Relaxed structures: R-3m SrNiF6(11-20) on C2/m Ga2O3(100)

2 cells of SrNiF6(11-20) on 3 of Ga2O3(100), with [0001] along [011]; the film is strained by +0.2% and −1.5% in the plane and +0.8% along its normal. The learned potential PET-MAD placed the film on the substrate, for up to three pairs of terminations. DFT then relaxed up to 6 Å on each side of the interface, with the rest of the substrate held and the rest of the film rigid, and the same atoms of each slab alone.

The interface (72 F, 48 Ga, 12 Ni, 72 O and 12 Sr atoms), relaxed in r2SCAN+rVV10:
216
Lattice="3.0397 5.807 0 -6.0793 5.807 0 0 0 57.6" pbc="T T F"
O -4.56 4.522 6.612
O -1.52 4.522 6.612
O 1.52 4.522 6.612
O -4.562 7.026 6.593
O -1.522 7.026 6.593
O 1.518 7.026 6.593
Ga -3.041 5.777 6.87
Ga -0.002 5.777 6.87
Ga -3.041 11.584 6.87
Ga -1.52 2.866 7.471
Ga -4.56 8.673 7.471
Ga -1.52 8.673 7.471
O 0 2.854 8.533
O -3.04 8.661 8.533
O -0.001 8.661 8.533
O -3.04 5.8 8.761
O 0 5.8 8.761
O -3.04 11.607 8.761
Ga -4.559 5.769 9.775
Ga -1.52 5.769 9.775
Ga 1.52 5.768 9.775
Ga -3.042 2.958 10.482
Ga -0.002 2.958 10.482
Ga -3.042 8.765 10.482
O -1.522 4.153 10.617
O 1.518 4.153 10.617
O -1.522 9.96 10.617
O -1.521 1.573 10.686
O -4.561 7.38 10.686
O -1.521 7.38 10.686
O 0 2.749 12.505
O -3.04 8.556 12.505
O 0 8.556 12.505
O 0 0.141 12.593
O -3.04 5.948 12.593
O 0 5.948 12.593
Ga -4.559 7.16 12.673
Ga -1.52 7.16 12.673
Ga 1.52 7.16 12.673
Ga -3.04 4.341 13.481
Ga 0 4.341 13.481
Ga -3.04 10.148 13.481
O -1.52 4.299 14.52
O 1.52 4.299 14.52
O -1.52 10.106 14.52
O -1.52 1.485 14.603
O -4.559 7.292 14.603
O -1.52 7.292 14.603
Ga 0 1.442 15.642
Ga -3.04 7.249 15.642
Ga 0 7.249 15.642
Ga -4.559 4.431 16.45
Ga -1.52 4.431 16.45
Ga 1.52 4.43 16.45
O -3.04 5.643 16.53
O 0 5.643 16.53
O -3.04 11.45 16.53
O -3.04 3.035 16.618
O 0 3.035 16.618
O -3.04 8.842 16.618
O -1.52 4.206 18.446
O 1.52 4.206 18.446
O -1.52 10.013 18.446
O -1.52 1.599 18.535
O -4.559 7.405 18.535
O -1.52 7.405 18.535
Ga 0 2.811 18.614
Ga -3.04 8.618 18.614
Ga 0 8.618 18.614
Ga -4.559 5.799 19.422
Ga -1.52 5.799 19.422
Ga 1.52 5.799 19.422
O -3.04 2.942 20.545
O 0 2.942 20.545
O -3.04 5.756 20.461
O 0 5.756 20.461
O -3.04 8.749 20.545
O -3.04 11.563 20.461
Ga -1.52 2.9 21.584
Ga -4.559 8.707 21.584
Ga -1.52 8.707 21.584
Ga 0 0.081 22.391
Ga -3.04 5.888 22.391
Ga 0 5.888 22.391
O -4.559 7.1 22.471
O -1.52 7.1 22.471
O 1.52 7.1 22.471
O -4.559 4.492 22.559
O -1.52 4.492 22.559
O 1.52 4.492 22.559
O -3.045 5.67 24.378
O 0.001 5.669 24.377
O -3.045 11.482 24.382
O -3.042 3.079 24.463
O -0.003 3.075 24.474
O -3.047 8.887 24.466
Ga -1.522 4.28 24.558
Ga 1.516 4.282 24.566
Ga -1.525 10.088 24.565
Ga -0.01 1.464 25.342
Ga -3.054 7.273 25.323
Ga 0.007 7.272 25.321
O -1.521 7.232 26.319
O -4.567 7.223 26.352
O 1.511 7.226 26.367
O -4.571 4.417 26.5
O -1.525 4.398 26.49
O 1.514 4.427 26.504
Ga -3.044 4.393 27.539
Ga -0.011 4.382 27.542
Ga -3.047 10.22 27.562
Ga -1.541 7.308 28.22
Ga -1.541 1.473 28.301
Ga -4.552 7.286 28.285
O -3.057 8.547 28.34
O -0.006 2.724 28.363
O -0.024 8.547 28.378
O 0.001 0.2 28.54
O -3.022 6.005 28.455
O -0.038 5.994 28.484
F -4.096 7.203 30.538
F 0.82 7.205 30.509
F -1.748 8.447 30.65
F -0.171 2.833 30.861
F -3.73 9.58 31.594
F -2.247 3.749 31.677
Ni -3.016 7.946 31.778
Ni -1.418 2.176 31.898
F -2.262 6.331 31.905
Sr -4.497 5.034 32.011
Sr 0.082 5.068 32.029
F 2.42 6.396 32.067
F -4.227 7.422 32.984
F 0.326 7.372 32.978
F -2.014 8.619 33.085
F -0.545 2.892 33.272
F -3.285 4.38 34.191
F 1.293 4.402 34.182
F -1.071 5.643 34.235
F -5.596 5.636 34.256
Sr 0.817 2.162 35.437
Ni 2.353 5.053 35.45
F -2.983 6.658 35.367
F 1.588 6.659 35.371
Sr -0.701 7.956 35.435
F -1.472 3.45 35.545
Ni -2.218 5.051 35.451
F -2.976 9.252 35.5
F -3.355 4.471 36.673
F 1.204 4.471 36.673
F -5.676 5.701 36.672
F -1.116 5.701 36.672
F -0.358 2.799 37.757
F -4.113 7.374 37.756
F 0.446 7.374 37.756
F -1.878 8.606 37.757
Ni -1.476 2.183 38.99
F -2.227 3.795 38.99
Sr -4.516 5.086 38.99
Sr 0.044 5.086 38.99
F -2.245 6.378 38.991
F 2.315 6.378 38.991
Ni -2.996 7.99 38.99
F -3.747 9.602 38.99
F -0.356 2.798 40.222
F -4.115 7.375 40.223
F 0.445 7.375 40.223
F -1.876 8.605 40.222
F -3.353 4.47 41.306
F 1.206 4.47 41.306
F -5.678 5.702 41.307
F -1.118 5.702 41.307
Sr 0.804 2.183 42.54
F -1.485 3.474 42.541
Ni -2.236 5.087 42.54
Ni 2.323 5.087 42.54
F -2.987 6.699 42.54
F 1.572 6.699 42.54
Sr -0.716 7.99 42.54
F -3.005 9.281 42.541
F -3.355 4.471 43.773
F 1.204 4.471 43.773
F -5.676 5.701 43.773
F -1.116 5.701 43.773
F -0.358 2.799 44.857
F -4.113 7.374 44.856
F 0.446 7.374 44.856
F -1.878 8.606 44.857
Ni -1.478 2.187 46.083
F -2.241 3.788 46.085
Sr -4.52 5.089 46.121
Sr 0.039 5.089 46.121
F -2.233 6.393 46.099
F 2.327 6.393 46.099
Ni -2.998 7.994 46.083
F -3.761 9.595 46.085
F -0.383 2.816 47.327
F -4.108 7.377 47.318
F 0.452 7.377 47.318
F -1.902 8.623 47.327
F -3.311 4.449 48.469
F 1.249 4.449 48.469
F -5.697 5.726 48.485
F -1.137 5.726 48.485
Sr 0.8 2.191 49.546
Sr -0.72 7.998 49.546
F -1.418 3.509 49.783
Ni -2.237 5.094 49.755
Ni 2.322 5.094 49.755
F -3.057 6.679 49.757
F 1.502 6.679 49.757
F -2.938 9.316 49.783
F -3.336 4.403 50.944
F 1.223 4.403 50.944
F -5.726 5.796 50.961
F -1.167 5.796 50.961

The strained slab of R-3m SrNiF6(11-20) alone (72 F, 12 Ni and 12 Sr atoms), relaxed in r2SCAN+rVV10:
96
Lattice="3.0397 5.807 0 -6.0793 5.807 0 0 0 33.6" pbc="T T F"
F -0.457 2.925 6.644
F -1.979 8.733 6.643
F -4.133 7.324 6.67
F 0.428 7.323 6.669
F -2.207 6.431 7.811
F 2.353 6.431 7.81
Ni -1.512 2.208 7.852
F -2.339 3.791 7.875
Ni -3.032 8.014 7.852
F -3.858 9.597 7.874
Sr -4.558 5.113 8.037
Sr 0.002 5.113 8.037
F -0.404 2.845 9.109
F 0.467 7.35 9.136
F -4.093 7.35 9.135
F -1.925 8.653 9.109
F -3.4 4.501 10.264
F 1.159 4.501 10.264
F -5.747 5.74 10.253
F -1.187 5.739 10.253
Sr 0.758 2.206 11.433
Sr -0.761 8.013 11.433
F -1.525 3.51 11.473
Ni -2.284 5.111 11.495
Ni 2.275 5.111 11.495
F -3.04 6.713 11.507
F 1.52 6.713 11.506
F -3.045 9.316 11.473
F -3.397 4.487 12.716
F 1.162 4.487 12.716
F -5.718 5.717 12.715
F -1.159 5.717 12.715
F -0.401 2.814 13.8
F -4.155 7.389 13.799
F 0.404 7.389 13.799
F -1.92 8.621 13.8
Ni -1.518 2.199 15.033
F -2.27 3.811 15.033
Sr -4.558 5.102 15.033
Sr 0.002 5.102 15.033
F -2.287 6.393 15.034
F 2.272 6.393 15.034
Ni -3.038 8.005 15.033
F -3.789 9.618 15.033
F -0.399 2.813 16.265
F -4.157 7.39 16.266
F 0.402 7.39 16.266
F -1.919 8.62 16.265
F -3.395 4.486 17.349
F 1.164 4.486 17.349
F -5.72 5.718 17.35
F -1.16 5.718 17.35
Sr 0.761 2.198 18.583
F -1.527 3.49 18.584
Ni -2.278 5.102 18.583
Ni 2.281 5.102 18.583
F -3.03 6.714 18.583
F 1.53 6.714 18.583
Sr -0.758 8.005 18.583
F -3.047 9.297 18.584
F -3.397 4.487 19.816
F 1.162 4.487 19.816
F -5.718 5.717 19.816
F -1.159 5.717 19.816
F -0.401 2.814 20.9
F -4.155 7.389 20.899
F 0.404 7.389 20.899
F -1.92 8.621 20.9
Ni -1.521 2.203 22.126
F -2.284 3.803 22.128
F -2.275 6.409 22.142
F 2.284 6.409 22.142
Ni -3.04 8.009 22.126
F -3.804 9.61 22.128
Sr -4.563 5.105 22.164
Sr -0.003 5.105 22.164
F -0.425 2.831 23.37
F -4.15 7.392 23.361
F 0.409 7.392 23.361
F -1.945 8.638 23.37
F -3.353 4.464 24.512
F 1.206 4.464 24.512
F -5.739 5.742 24.528
F -1.179 5.742 24.528
Sr 0.758 2.207 25.589
Sr -0.762 8.014 25.589
F -1.46 3.524 25.826
Ni -2.28 5.109 25.798
Ni 2.28 5.109 25.798
F -3.099 6.695 25.8
F 1.46 6.695 25.8
F -2.98 9.331 25.826
F -3.379 4.418 26.987
F 1.181 4.418 26.987
F -5.769 5.812 27.004
F -1.209 5.812 27.004
